Relaxed surfaces of Zr9Pt11 (I4/m)

Miller indices refer to the conventional cell with roughly a = 10.5 Å, c = 6.9 Å. A slab's termination, or an adsorbate's site, needn't be the most stable one. Unless it was free, the lattice is the bulk crystal's, which may come from another functional.

A (321) slab with CO2H added as an adsorbate (1 C, 1 H, 2 O, 33 Pt and 27 Zr atoms), relaxed in r2SCAN with the first 31 atoms held:
64
Lattice="8.1254 0 0 0.9862 17.1317 0 0 0 22.5152" pbc="T T F"
Pt 2.907 13.481 6.727
Pt 6.68 1.823 6.956
Pt 1.197 11.387 6.988
Zr 6.39 16.615 6.989
Zr 4.004 7.147 7.096
Zr 1.322 1.831 7.264
Pt 2.62 4.304 7.302
Pt 5.486 14.104 7.342
Zr 7.56 9.212 7.478
Pt 6.568 6.48 7.671
Pt 2.141 8.882 7.736
Zr 5.223 3.963 7.77
Zr 8.362 13.885 7.791
Zr 4.013 11.168 7.864
Pt 8.963 16.617 7.921
Pt 3.852 1.392 8.168
Pt 7.992 3.993 8.151
Zr 1.156 6.362 8.239
Zr 3.456 15.797 8.185
Pt 6.717 11.689 8.302
Pt 5.27 8.759 8.913
Pt 3.797 5.809 9.388
Zr 1.145 11.101 9.533
Pt 2.482 13.489 9.47
Zr 6.995 1.648 9.586
Pt 6.477 15.929 9.579
Pt 1.596 0.775 9.909
Zr 2.229 3.569 10.009
Pt 8.407 8.455 9.991
Zr 5.266 13.422 9.98
Zr 6.698 5.968 10.245
Pt 4.997 3.482 10.402
Zr 3.031 8.395 10.492
Zr 0.961 15.544 10.488
Pt 3.68 11.148 10.682
Pt 7.815 13 10.838
Zr 4.149 0.812 10.884
Zr 6.384 10.303 10.888
Pt 1.393 6.097 10.966
Pt 3.763 15.553 11.031
Pt 0.423 2.37 11.882
Pt 6.75 0.219 12.086
Zr 3.985 5.531 12.229
Pt 5.327 7.941 12.214
Pt 1.345 10.45 12.243
Zr 2.798 13.165 12.379
Pt 3.151 2.99 12.647
Pt 5.469 12.472 12.573
Zr 6.123 15.153 12.59
Zr 8.1 7.898 12.671
Zr 1.551 0.132 12.829
Zr 6.064 2.837 12.77
Pt 6.609 5.548 13.01
Pt 8.925 14.956 13.013
Zr 0.966 4.583 13.106
Pt 2.609 7.697 13.086
Zr 3.908 10.138 13.347
Pt 4.21 0.491 13.451
Pt 6.669 10.063 13.484
Zr 8.041 12.349 13.626
C 2.325 12.228 14.562
O 3.169 11.226 15.194
O 1.264 12.382 15.265
H 2.649 10.829 15.916

A (321) slab with CO2H added as an adsorbate (1 C, 1 H, 2 O, 33 Pt and 27 Zr atoms), relaxed in r2SCAN with the first 34 atoms held:
64
Lattice="8.1254 0 0 0.9862 17.1317 0 0 0 22.5152" pbc="T T F"
Pt 4.249 0.477 6.512
Pt 6.734 10.083 6.491
Zr 8.063 12.379 6.533
Zr 3.992 10.142 6.759
Zr 1.005 4.528 6.85
Pt 2.658 7.753 6.898
Pt 0.882 14.932 6.893
Zr 1.555 0.125 7.121
Pt 6.656 5.548 7.082
Zr 6.081 2.796 7.187
Pt 3.166 2.976 7.302
Zr 8.135 7.903 7.308
Zr 6.166 15.153 7.413
Pt 5.455 12.466 7.453
Zr 4.011 5.531 7.733
Pt 1.445 10.461 7.698
Pt 5.362 7.969 7.834
Zr 2.796 13.228 7.803
Pt 6.795 0.188 7.859
Pt 0.439 2.354 8.115
Pt 1.473 6.126 8.913
Pt 3.774 15.578 8.995
Zr 4.125 0.834 9.059
Zr 6.401 10.287 9.111
Pt 7.905 13.138 9.105
Pt 3.673 11.16 9.434
Pt 4.988 3.48 9.516
Zr 3.041 8.366 9.535
Zr 0.99 15.645 9.505
Zr 6.698 5.968 9.77
Zr 2.229 3.569 10.006
Pt 8.407 8.455 10.024
Zr 5.266 13.422 10.036
Pt 1.596 0.775 10.106
Pt 6.525 15.859 10.23
Zr 7.072 1.869 10.331
Pt 3.895 5.888 10.538
Zr 1.146 11.114 10.453
Pt 2.456 13.52 10.481
Pt 4.948 9.457 11.396
Pt 6.685 11.772 11.631
Pt 3.785 1.69 11.799
Pt 7.997 4.102 11.798
Zr 1.205 6.471 11.777
Zr 3.35 15.808 11.809
Pt 8.881 16.714 12.036
Pt 6.56 6.615 12.246
Pt 2.053 9.003 12.207
Zr 8.227 13.996 12.161
Zr 5.237 4.136 12.251
Pt 2.598 4.32 12.634
Zr 7.426 9.309 12.599
Zr 1.252 1.865 12.745
Zr 3.926 11.551 12.682
Pt 5.386 14.18 12.662
Zr 6.25 16.809 12.741
Pt 6.629 1.939 12.991
Zr 4.133 7.57 13.014
Pt 1.085 11.529 13.011
Pt 2.606 13.806 13.423
C 4.956 9.434 14.132
O 4.428 10.568 14.459
O 6.355 9.424 14.59
H 6.503 10.275 15.044

A (321) slab with CO2H added as an adsorbate (1 C, 1 H, 2 O, 33 Pt and 27 Zr atoms), relaxed in r2SCAN with the first 34 atoms held:
64
Lattice="8.1254 0 0 0.9862 17.1317 0 0 0 22.5152" pbc="T T F"
Pt 4.249 0.477 6.512
Pt 6.734 10.083 6.491
Zr 8.063 12.379 6.533
Zr 3.992 10.142 6.759
Zr 1.005 4.528 6.85
Pt 2.658 7.753 6.898
Pt 0.882 14.932 6.893
Zr 1.555 0.125 7.121
Pt 6.656 5.548 7.082
Zr 6.081 2.796 7.187
Pt 3.166 2.976 7.302
Zr 8.135 7.903 7.308
Zr 6.166 15.153 7.413
Pt 5.455 12.466 7.453
Zr 4.011 5.531 7.733
Pt 1.445 10.461 7.698
Pt 5.362 7.969 7.834
Zr 2.796 13.228 7.803
Pt 6.795 0.188 7.859
Pt 0.439 2.354 8.115
Pt 1.473 6.126 8.913
Pt 3.774 15.578 8.995
Zr 4.125 0.834 9.059
Zr 6.401 10.287 9.111
Pt 7.905 13.138 9.105
Pt 3.673 11.16 9.434
Pt 4.988 3.48 9.516
Zr 3.041 8.366 9.535
Zr 0.99 15.645 9.505
Zr 6.698 5.968 9.77
Zr 2.229 3.569 10.006
Pt 8.407 8.455 10.024
Zr 5.266 13.422 10.036
Pt 1.596 0.775 10.106
Pt 6.515 15.844 10.207
Zr 7.025 1.871 10.333
Zr 1.084 11.136 10.418
Pt 2.443 13.495 10.479
Pt 3.883 5.866 10.569
Pt 4.922 9.679 11.446
Pt 3.799 1.76 11.747
Pt 7.971 4.117 11.676
Pt 6.646 11.855 11.695
Zr 3.296 15.745 11.828
Zr 1.433 6.495 11.968
Pt 8.804 16.716 12
Pt 2.187 9.228 12.053
Zr 8.211 14.037 12.198
Pt 6.929 6.616 12.326
Zr 7.411 9.321 12.399
Zr 3.711 11.867 12.439
Zr 5.187 4.269 12.482
Zr 1.198 1.775 12.735
Pt 2.481 4.046 12.702
Zr 4.36 7.477 12.742
Pt 5.385 14.245 12.704
Zr 6.173 16.885 12.695
Pt 6.603 1.983 12.972
Pt 1.01 11.569 13.04
Pt 2.463 13.932 13.6
O 2.613 6.759 13.747
O 4.548 5.647 13.995
C 3.138 5.473 14.106
H 2.864 5.24 15.137

A (321) slab with CO2H added as an adsorbate (1 C, 1 H, 2 O, 33 Pt and 27 Zr atoms), relaxed in r2SCAN with the first 31 atoms held:
64
Lattice="8.1254 0 0 0.9862 17.1317 0 0 0 22.5152" pbc="T T F"
Pt 2.907 13.481 6.727
Pt 6.68 1.823 6.956
Pt 1.197 11.387 6.988
Zr 6.39 16.615 6.989
Zr 4.004 7.147 7.096
Zr 1.322 1.831 7.264
Pt 2.62 4.304 7.302
Pt 5.486 14.104 7.342
Zr 7.56 9.212 7.478
Pt 6.568 6.48 7.671
Pt 2.141 8.882 7.736
Zr 5.223 3.963 7.77
Zr 8.362 13.885 7.791
Zr 4.013 11.168 7.864
Pt 8.963 16.617 7.921
Pt 3.852 1.392 8.168
Pt 7.992 3.993 8.151
Zr 1.156 6.362 8.239
Zr 3.456 15.797 8.185
Pt 6.717 11.689 8.302
Pt 5.27 8.759 8.913
Pt 3.797 5.809 9.388
Zr 1.145 11.101 9.533
Pt 2.482 13.489 9.47
Zr 6.995 1.648 9.586
Pt 6.477 15.929 9.579
Pt 1.596 0.775 9.909
Zr 2.229 3.569 10.009
Pt 8.407 8.455 9.991
Zr 5.266 13.422 9.98
Zr 6.698 5.968 10.245
Pt 5 3.481 10.407
Zr 3.031 8.401 10.506
Zr 0.931 15.549 10.495
Pt 3.679 11.145 10.665
Zr 4.152 0.813 10.894
Zr 6.369 10.309 10.916
Pt 7.794 12.963 10.897
Pt 1.387 6.1 10.966
Pt 3.778 15.559 11.003
Pt 0.423 2.355 11.89
Pt 6.78 0.176 12.118
Zr 3.978 5.542 12.226
Pt 5.281 7.967 12.246
Pt 1.327 10.502 12.239
Zr 2.769 13.222 12.194
Pt 3.151 2.989 12.647
Pt 5.425 12.462 12.619
Zr 6.129 15.13 12.609
Zr 8.07 7.915 12.665
Zr 1.545 0.102 12.831
Zr 6.064 2.819 12.77
Pt 6.604 5.557 12.982
Zr 0.964 4.578 13.097
Pt 2.579 7.701 13.081
Pt 8.941 14.879 13.06
Zr 3.81 10.199 13.447
Pt 4.222 0.486 13.452
Pt 6.611 10.071 13.51
Zr 8.086 12.312 13.696
O 2.995 10.779 15.35
O 1.044 11.88 15.494
C 2.044 11.294 15.989
H 2.09 11.237 17.083

A (321) slab with CO2H added as an adsorbate (1 C, 1 H, 2 O, 33 Pt and 27 Zr atoms), relaxed in r2SCAN with the first 34 atoms held:
64
Lattice="8.1254 0 0 0.9862 17.1317 0 0 0 22.5152" pbc="T T F"
Pt 4.249 0.477 6.512
Pt 6.734 10.083 6.491
Zr 8.063 12.379 6.533
Zr 3.992 10.142 6.759
Zr 1.005 4.528 6.85
Pt 2.658 7.753 6.898
Pt 0.882 14.932 6.893
Zr 1.555 0.125 7.121
Pt 6.656 5.548 7.082
Zr 6.081 2.796 7.187
Pt 3.166 2.976 7.302
Zr 8.135 7.903 7.308
Zr 6.166 15.153 7.413
Pt 5.455 12.466 7.453
Zr 4.011 5.531 7.733
Pt 1.445 10.461 7.698
Pt 5.362 7.969 7.834
Zr 2.796 13.228 7.803
Pt 6.795 0.188 7.859
Pt 0.439 2.354 8.115
Pt 1.473 6.126 8.913
Pt 3.774 15.578 8.995
Zr 4.125 0.834 9.059
Zr 6.401 10.287 9.111
Pt 7.905 13.138 9.105
Pt 3.673 11.16 9.434
Pt 4.988 3.48 9.516
Zr 3.041 8.366 9.535
Zr 0.99 15.645 9.505
Zr 6.698 5.968 9.77
Zr 2.229 3.569 10.006
Pt 8.407 8.455 10.024
Zr 5.266 13.422 10.036
Pt 1.596 0.775 10.106
Zr 7.1 1.803 10.362
Zr 1.091 11.106 10.426
Pt 6.499 15.948 10.353
Pt 3.883 5.847 10.491
Pt 2.464 13.494 10.488
Pt 4.89 9.53 11.399
Pt 6.596 11.76 11.687
Pt 3.88 1.479 11.756
Zr 1.295 6.408 11.754
Zr 3.437 15.86 11.762
Pt 8.147 3.97 11.887
Zr 8.177 13.985 12.143
Pt 8.902 16.662 12.069
Zr 5.325 4.025 12.187
Pt 2.146 8.983 12.215
Pt 6.777 6.4 12.435
Zr 7.383 9.173 12.374
Zr 3.726 11.74 12.41
Pt 2.699 4.257 12.614
Zr 4.274 7.356 12.65
Pt 5.386 14.204 12.628
Zr 1.443 1.738 12.953
Pt 6.747 1.871 13.005
Pt 1.006 11.474 12.989
Zr 6.242 16.802 13.164
Pt 2.493 13.91 13.387
O 2.245 1.168 14.861
O 4.205 0.082 14.979
C 3.186 0.619 15.487
H 3.112 0.602 16.581

A (321) slab (33 Pt and 27 Zr atoms), relaxed in r2SCAN with the first 34 atoms held:
60
Lattice="8.1254 0 0 0.9862 17.1317 0 0 0 22.5152" pbc="T T F"
Pt 4.249 0.477 6.512
Pt 6.734 10.083 6.491
Zr 8.063 12.379 6.533
Zr 3.992 10.142 6.759
Zr 1.005 4.528 6.85
Pt 2.658 7.753 6.898
Pt 0.882 14.932 6.893
Zr 1.555 0.125 7.121
Pt 6.656 5.548 7.082
Zr 6.081 2.796 7.187
Pt 3.166 2.976 7.302
Zr 8.135 7.903 7.308
Zr 6.166 15.153 7.413
Pt 5.455 12.466 7.453
Zr 4.011 5.531 7.733
Pt 1.445 10.461 7.698
Pt 5.362 7.969 7.834
Zr 2.796 13.228 7.803
Pt 6.795 0.188 7.859
Pt 0.439 2.354 8.115
Pt 1.473 6.126 8.913
Pt 3.774 15.578 8.995
Zr 4.125 0.834 9.059
Zr 6.401 10.287 9.111
Pt 7.905 13.138 9.105
Pt 3.673 11.16 9.434
Pt 4.988 3.48 9.516
Zr 3.041 8.366 9.535
Zr 0.99 15.645 9.505
Zr 6.698 5.968 9.77
Zr 2.229 3.569 10.006
Pt 8.407 8.455 10.024
Zr 5.266 13.422 10.036
Pt 1.596 0.775 10.106
Pt 6.524 15.869 10.22
Zr 7.074 1.845 10.332
Zr 1.086 11.109 10.425
Pt 3.879 5.851 10.505
Pt 2.452 13.49 10.484
Pt 4.89 9.54 11.393
Pt 6.593 11.777 11.695
Pt 3.8 1.664 11.795
Pt 8.084 4.019 11.806
Zr 1.286 6.443 11.767
Zr 3.346 15.792 11.816
Pt 8.882 16.689 12.035
Zr 5.287 4.082 12.224
Pt 2.145 9.002 12.21
Zr 8.192 13.972 12.167
Pt 6.766 6.448 12.429
Zr 7.377 9.2 12.381
Zr 3.725 11.746 12.398
Pt 2.654 4.275 12.63
Zr 4.259 7.39 12.669
Pt 5.358 14.186 12.697
Zr 1.284 1.824 12.772
Zr 6.248 16.784 12.752
Pt 6.656 1.893 13.006
Pt 0.998 11.466 13.003
Pt 2.491 13.852 13.476

A (132) slab with O added as an adsorbate (1 O, 44 Pt and 36 Zr atoms), relaxed in r2SCAN with the first 40 atoms held:
81
Lattice="8.1254 0 0 -2.414 19.2533 0 0 0 22.8944" pbc="T T F"
Pt 4.437 8.493 6.323
Pt 1.23 10.767 6.346
Zr 6.836 4.019 6.481
Zr 1.461 1.914 6.628
Zr 6.902 9.636 6.578
Zr 1.495 13.54 6.611
Zr 4.027 5.707 6.664
Pt 4.295 13.88 6.699
Pt 1.099 16.232 6.721
Zr 2.084 18.824 6.734
Pt 6.839 1.184 6.793
Zr -1.607 15.603 6.761
Pt -0.857 18.381 6.84
Pt 4.029 2.977 6.919
Pt -1.022 12.527 6.926
Pt 1.427 4.694 6.972
Pt 6.614 6.732 7.011
Zr 1.778 8.133 7.148
Zr 3.944 11.127 7.109
Pt 4.561 17.604 7.145
Pt 2.901 0.79 8.645
Pt -0.169 3.001 8.64
Zr 3.153 15.721 8.62
Zr 0 0 9.012
Zr 5.428 2.002 8.959
Pt 5.491 4.813 9.012
Pt 2.788 6.296 8.992
Zr 5.084 8.011 9.024
Pt -0.282 8.507 8.988
Pt 2.856 9.627 9.012
Pt 5.993 10.746 9.037
Zr 0.627 11.242 9.001
Pt 2.923 12.957 9.032
Zr 5.707 13.468 8.97
Pt 0.221 14.44 9.012
Zr 0.004 5.786 9.055
Zr 0.283 17.251 9.066
Zr 2.559 3.532 9.405
Pt 5.88 16.252 9.384
Pt 2.81 18.463 9.38
Pt 1.185 1.612 10.889
Pt -0.934 12.452 11.03
Pt 4.08 14.715 11.041
Zr 1.659 8.162 11.122
Zr 4.155 11.579 11.338
Zr 1.565 13.701 11.306
Pt 6.443 0.946 11.426
Pt 4.69 3.136 11.398
Pt 1.415 5.469 11.393
Zr 4.264 5.811 11.415
Pt 6.937 6.913 11.423
Zr 6.897 9.668 11.43
Zr 4.377 17.506 11.418
Zr 3.66 0.381 11.483
Zr 7.454 3.617 11.484
Pt 1.776 16.573 11.549
Pt -0.9 17.862 11.451
Pt 4.317 8.56 11.799
Pt 1.295 10.848 11.766
Zr -1.353 15.148 11.905
Zr 2.392 3.288 12.939
Zr 0.418 0.575 13.233
Pt 5.341 13.269 13.214
Pt 5.921 5.007 13.485
Pt 0.179 8.774 13.519
Pt 5.573 10.536 13.505
Pt 2.71 12.436 13.542
Pt 2.917 18.429 13.517
Zr 3.481 15.36 13.628
Zr -0.232 12.086 13.666
Pt 0.805 14.644 13.699
Pt 5.691 17.086 13.74
Zr 5.491 2.08 13.801
Pt 3.066 5.687 13.781
Zr 0.311 6.073 13.759
Zr 0.398 17.326 13.844
Zr 2.787 9.605 13.937
Pt 3.046 0.892 14.15
Pt -0.152 3.158 14.114
Zr 5.421 7.72 14.073
O 3.85 8.373 15.071

A (132) slab (44 Pt and 36 Zr atoms), relaxed in HSE06+D4 with the first 40 atoms held:
80
Lattice="8.1254 0 0 -2.414 19.2533 0 0 0 22.8944" pbc="T T F"
Pt 4.437 8.493 6.323
Pt 1.23 10.767 6.346
Zr 6.836 4.019 6.481
Zr 1.461 1.914 6.628
Zr 6.902 9.636 6.578
Zr 1.495 13.54 6.611
Zr 4.027 5.707 6.664
Pt 4.295 13.88 6.699
Pt 1.099 16.232 6.721
Zr 2.084 18.824 6.734
Pt 6.839 1.184 6.793
Zr -1.607 15.603 6.761
Pt -0.857 18.381 6.84
Pt 4.029 2.977 6.919
Pt -1.022 12.527 6.926
Pt 1.427 4.694 6.972
Pt 6.614 6.732 7.011
Zr 1.778 8.133 7.148
Zr 3.944 11.127 7.109
Pt 4.561 17.604 7.145
Pt 2.901 0.79 8.645
Pt -0.169 3.001 8.64
Zr 3.153 15.721 8.62
Zr 0 0 9.012
Zr 5.428 2.002 8.959
Pt 5.491 4.813 9.012
Pt 2.788 6.296 8.992
Zr 5.084 8.011 9.024
Pt -0.282 8.507 8.988
Pt 2.856 9.627 9.012
Pt 5.993 10.746 9.037
Zr 0.627 11.242 9.001
Pt 2.923 12.957 9.032
Zr 5.707 13.468 8.97
Pt 0.221 14.44 9.012
Zr 0.004 5.786 9.055
Zr 0.283 17.251 9.066
Zr 2.559 3.532 9.405
Pt 5.88 16.252 9.384
Pt 2.81 18.463 9.38
Pt 1.194 1.608 10.842
Pt -0.902 12.442 11.009
Pt 4.087 14.737 11.006
Zr 1.677 8.137 11.076
Zr 4.205 11.618 11.266
Zr 1.57 13.729 11.261
Zr 3.674 0.42 11.431
Pt 6.461 0.951 11.372
Pt 4.718 3.156 11.382
Zr 7.508 3.594 11.426
Pt 1.462 5.459 11.401
Zr 4.268 5.802 11.361
Pt 7.003 6.95 11.413
Zr -1.169 9.696 11.397
Zr 4.383 17.518 11.369
Pt -0.9 17.892 11.399
Pt 1.782 16.604 11.498
Pt 4.472 8.63 11.614
Pt 1.343 10.866 11.743
Zr -1.342 15.188 11.837
Zr 2.417 3.29 12.804
Pt 5.381 13.252 13.113
Zr 0.436 0.571 13.151
Pt 5.957 4.955 13.335
Pt 2.855 7.112 13.36
Pt 2.71 12.578 13.44
Pt 2.92 18.437 13.436
Pt 0.249 8.721 13.456
Pt 5.534 10.479 13.5
Zr -0.224 12.113 13.602
Pt 0.768 14.694 13.615
Zr 3.479 15.376 13.557
Zr 5.538 2.081 13.734
Zr 0.314 5.986 13.721
Zr 2.843 9.816 13.72
Pt 5.71 17.074 13.67
Zr 5.591 7.647 13.816
Zr 0.404 17.365 13.767
Pt 3.067 0.942 14.072
Pt -0.053 3.124 14.078

A (132) slab with C added as an adsorbate (1 C, 44 Pt and 36 Zr atoms), relaxed in r2SCAN with the first 40 atoms held:
81
Lattice="8.1254 0 0 -2.414 19.2533 0 0 0 22.8944" pbc="T T F"
Pt 4.437 8.493 6.323
Pt 1.23 10.767 6.346
Zr 6.836 4.019 6.481
Zr 1.461 1.914 6.628
Zr 6.902 9.636 6.578
Zr 1.495 13.54 6.611
Zr 4.027 5.707 6.664
Pt 4.295 13.88 6.699
Pt 1.099 16.232 6.721
Zr 2.084 18.824 6.734
Pt 6.839 1.184 6.793
Zr -1.607 15.603 6.761
Pt -0.857 18.381 6.84
Pt 4.029 2.977 6.919
Pt -1.022 12.527 6.926
Pt 1.427 4.694 6.972
Pt 6.614 6.732 7.011
Zr 1.778 8.133 7.148
Zr 3.944 11.127 7.109
Pt 4.561 17.604 7.145
Pt 2.901 0.79 8.645
Pt -0.169 3.001 8.64
Zr 3.153 15.721 8.62
Zr 0 0 9.012
Zr 5.428 2.002 8.959
Pt 5.491 4.813 9.012
Pt 2.788 6.296 8.992
Zr 5.084 8.011 9.024
Pt -0.282 8.507 8.988
Pt 2.856 9.627 9.012
Pt 5.993 10.746 9.037
Zr 0.627 11.242 9.001
Pt 2.923 12.957 9.032
Zr 5.707 13.468 8.97
Pt 0.221 14.44 9.012
Zr 0.004 5.786 9.055
Zr 0.283 17.251 9.066
Zr 2.559 3.532 9.405
Pt 5.88 16.252 9.384
Pt 2.81 18.463 9.38
Pt 1.19 1.588 10.89
Pt 4.07 14.732 11.043
Zr 1.678 8.202 11.115
Pt -0.949 12.437 11.055
Pt 4.772 3.162 11.256
Zr 4.184 11.654 11.314
Zr 1.538 13.757 11.293
Pt 6.448 0.954 11.447
Zr 7.56 3.59 11.449
Zr -1.178 9.7 11.432
Zr 4.377 17.534 11.42
Pt -0.907 17.885 11.442
Zr 3.671 0.399 11.481
Pt 1.439 5.499 11.458
Pt 7.02 6.948 11.464
Pt 1.764 16.599 11.544
Zr 4.198 5.767 11.564
Pt 4.468 8.674 11.644
Pt 1.327 10.904 11.817
Zr -1.377 15.177 11.917
Zr 2.382 3.286 12.932
Pt 5.35 13.281 13.226
Zr 0.387 0.607 13.256
C 4.325 4.066 13.281
Pt 6.076 5.153 13.435
Pt 2.829 7.299 13.474
Pt 2.683 12.639 13.534
Pt 2.908 18.403 13.524
Pt 0.194 8.816 13.572
Pt 5.536 10.521 13.573
Zr 3.465 15.414 13.638
Zr -0.255 12.151 13.7
Pt 0.756 14.707 13.696
Pt 5.681 17.119 13.748
Zr 5.394 2.237 13.797
Zr 2.824 9.922 13.837
Zr 0.374 17.363 13.845
Zr 0.415 6.057 13.855
Zr 5.613 7.767 13.896
Pt -0.095 3.208 14.144
Pt 3.025 0.827 14.158

A (132) slab with C added as an adsorbate (1 C, 44 Pt and 36 Zr atoms), relaxed in r2SCAN with the first 40 atoms held:
81
Lattice="8.1254 0 0 -2.414 19.2533 0 0 0 22.8944" pbc="T T F"
Pt 4.437 8.493 6.323
Pt 1.23 10.767 6.346
Zr 6.836 4.019 6.481
Zr 1.461 1.914 6.628
Zr 6.902 9.636 6.578
Zr 1.495 13.54 6.611
Zr 4.027 5.707 6.664
Pt 4.295 13.88 6.699
Pt 1.099 16.232 6.721
Zr 2.084 18.824 6.734
Pt 6.839 1.184 6.793
Zr -1.607 15.603 6.761
Pt -0.857 18.381 6.84
Pt 4.029 2.977 6.919
Pt -1.022 12.527 6.926
Pt 1.427 4.694 6.972
Pt 6.614 6.732 7.011
Zr 1.778 8.133 7.148
Zr 3.944 11.127 7.109
Pt 4.561 17.604 7.145
Pt 2.901 0.79 8.645
Pt -0.169 3.001 8.64
Zr 3.153 15.721 8.62
Zr 0 0 9.012
Zr 5.428 2.002 8.959
Pt 5.491 4.813 9.012
Pt 2.788 6.296 8.992
Zr 5.084 8.011 9.024
Pt -0.282 8.507 8.988
Pt 2.856 9.627 9.012
Pt 5.993 10.746 9.037
Zr 0.627 11.242 9.001
Pt 2.923 12.957 9.032
Zr 5.707 13.468 8.97
Pt 0.221 14.44 9.012
Zr 0.004 5.786 9.055
Zr 0.283 17.251 9.066
Zr 2.559 3.532 9.405
Pt 5.88 16.252 9.384
Pt 2.81 18.463 9.38
Pt 1.194 1.614 10.881
Pt -0.939 12.428 11.044
Pt 4.077 14.72 11.04
Zr 1.683 8.161 11.107
Pt 6.468 0.96 11.344
Zr 4.169 11.59 11.306
Zr 1.558 13.705 11.315
Pt 4.689 3.134 11.438
Pt 1.436 5.483 11.423
Zr 4.289 5.805 11.394
Zr 4.373 17.478 11.403
Pt -0.902 17.898 11.437
Zr 3.663 0.408 11.487
Zr 7.47 3.593 11.508
Pt 6.958 6.944 11.456
Zr -1.187 9.688 11.455
Pt 1.747 16.559 11.516
Pt 4.445 8.627 11.68
Pt 1.296 10.853 11.851
Zr -1.331 15.175 11.922
Zr 2.376 3.365 12.823
Zr 0.299 0.541 13.203
Pt 5.35 13.236 13.191
Pt 5.958 4.891 13.43
Pt 2.871 7.066 13.436
Pt 0.24 8.636 13.523
Pt 2.685 12.544 13.543
Pt 5.532 10.454 13.594
Zr 3.522 15.325 13.65
C 3.988 0.243 13.737
Zr -0.282 12.185 13.689
Pt 0.811 14.745 13.68
Pt 5.794 17.045 13.73
Pt 3.313 18.28 13.698
Zr 5.353 1.982 13.82
Zr 0.319 5.921 13.81
Zr 2.818 9.785 13.809
Zr 0.508 17.532 13.825
Zr 5.594 7.634 13.89
Pt -0.002 3.104 14.219
Pt 2.421 1.388 14.516

A (132) slab with C added as an adsorbate (1 C, 44 Pt and 36 Zr atoms), relaxed in r2SCAN with the first 40 atoms held:
81
Lattice="8.1254 0 0 -2.414 19.2533 0 0 0 22.8944" pbc="T T F"
Pt 4.437 8.493 6.323
Pt 1.23 10.767 6.346
Zr 6.836 4.019 6.481
Zr 1.461 1.914 6.628
Zr 6.902 9.636 6.578
Zr 1.495 13.54 6.611
Zr 4.027 5.707 6.664
Pt 4.295 13.88 6.699
Pt 1.099 16.232 6.721
Zr 2.084 18.824 6.734
Pt 6.839 1.184 6.793
Zr -1.607 15.603 6.761
Pt -0.857 18.381 6.84
Pt 4.029 2.977 6.919
Pt -1.022 12.527 6.926
Pt 1.427 4.694 6.972
Pt 6.614 6.732 7.011
Zr 1.778 8.133 7.148
Zr 3.944 11.127 7.109
Pt 4.561 17.604 7.145
Pt 2.901 0.79 8.645
Pt -0.169 3.001 8.64
Zr 3.153 15.721 8.62
Zr 0 0 9.012
Zr 5.428 2.002 8.959
Pt 5.491 4.813 9.012
Pt 2.788 6.296 8.992
Zr 5.084 8.011 9.024
Pt -0.282 8.507 8.988
Pt 2.856 9.627 9.012
Pt 5.993 10.746 9.037
Zr 0.627 11.242 9.001
Pt 2.923 12.957 9.032
Zr 5.707 13.468 8.97
Pt 0.221 14.44 9.012
Zr 0.004 5.786 9.055
Zr 0.283 17.251 9.066
Zr 2.559 3.532 9.405
Pt 5.88 16.252 9.384
Pt 2.81 18.463 9.38
Pt 1.213 1.594 10.847
Pt -0.941 12.43 11.046
Pt 4.076 14.714 11.037
Zr 1.66 8.151 11.113
Zr 4.161 11.595 11.304
Zr 1.547 13.719 11.305
Pt 6.479 0.953 11.399
Pt 4.729 3.143 11.396
Pt 1.442 5.465 11.429
Zr 4.282 5.809 11.373
Zr -1.21 9.688 11.444
Zr 4.376 17.506 11.422
Pt -0.882 17.857 11.447
Zr 3.679 0.41 11.5
Zr 7.535 3.585 11.506
Pt 6.961 6.948 11.46
Pt 1.786 16.573 11.558
Pt 4.427 8.613 11.676
Pt 1.299 10.853 11.828
Zr -1.371 15.153 11.933
Zr 2.539 3.444 12.963
Zr 0.442 0.537 13.189
Pt 5.34 13.222 13.201
Pt 5.888 4.93 13.435
Pt 2.863 7.029 13.43
Pt 0.196 8.713 13.535
Pt 2.687 12.54 13.531
Pt 5.494 10.45 13.585
Zr 3.483 15.356 13.629
Pt 2.965 18.442 13.565
Zr -0.278 12.119 13.69
Pt 0.782 14.67 13.702
Pt 5.693 17.061 13.732
Zr 5.563 2.07 13.815
Zr 0.287 5.98 13.794
Zr 2.792 9.765 13.808
Zr 0.43 17.364 13.847
Zr 5.555 7.63 13.9
Pt 3.165 0.859 14.221
Pt -0.111 3.253 14.239
C 1.539 2.078 14.351
